Relaxed crystal structures

Pu3Co (Cmcm), relaxed in r2SCAN:
{"group": "Cmcm", "cell": {"a": 3.496, "b": 11.691, "c": 9.204}, "sites": [["Pu", "4c", 0, 0.0761, 0.25], ["Pu", "8f", 0, 0.3636, 0.0603], ["Co", "4c", 0, 0.7684, 0.25]]}

Pu3Co (Cmcm), no spin, relaxed in r2SCAN:
{"group": "Cmcm", "cell": {"a": 3.186, "b": 11.409, "c": 7.321}, "sites": [["Pu", "4c", 0, 0.1163, 0.25], ["Pu", "8f", 0, 0.399, 0.0035], ["Co", "4c", 0, 0.8196, 0.25]]}

CoZn3 (P63/mmc), relaxed in r2SCAN:
{"group": "P6_3/mmc", "cell": {"a": 5.274, "c": 4.252}, "sites": [["Co", "2c", "1/3", "2/3", 0.25], ["Zn", "6h", 0.8299, 0.6598, 0.25]]}

FeBe3 (I4/mmm), no spin, relaxed in r2SCAN:
{"group": "I4/mmm", "cell": {"a": 3.031, "c": 7.113}, "sites": [["Fe", "2a", 0, 0, 0], ["Be", "2b", 0, 0, 0.5], ["Be", "4d", 0, 0.5, 0.25]]}
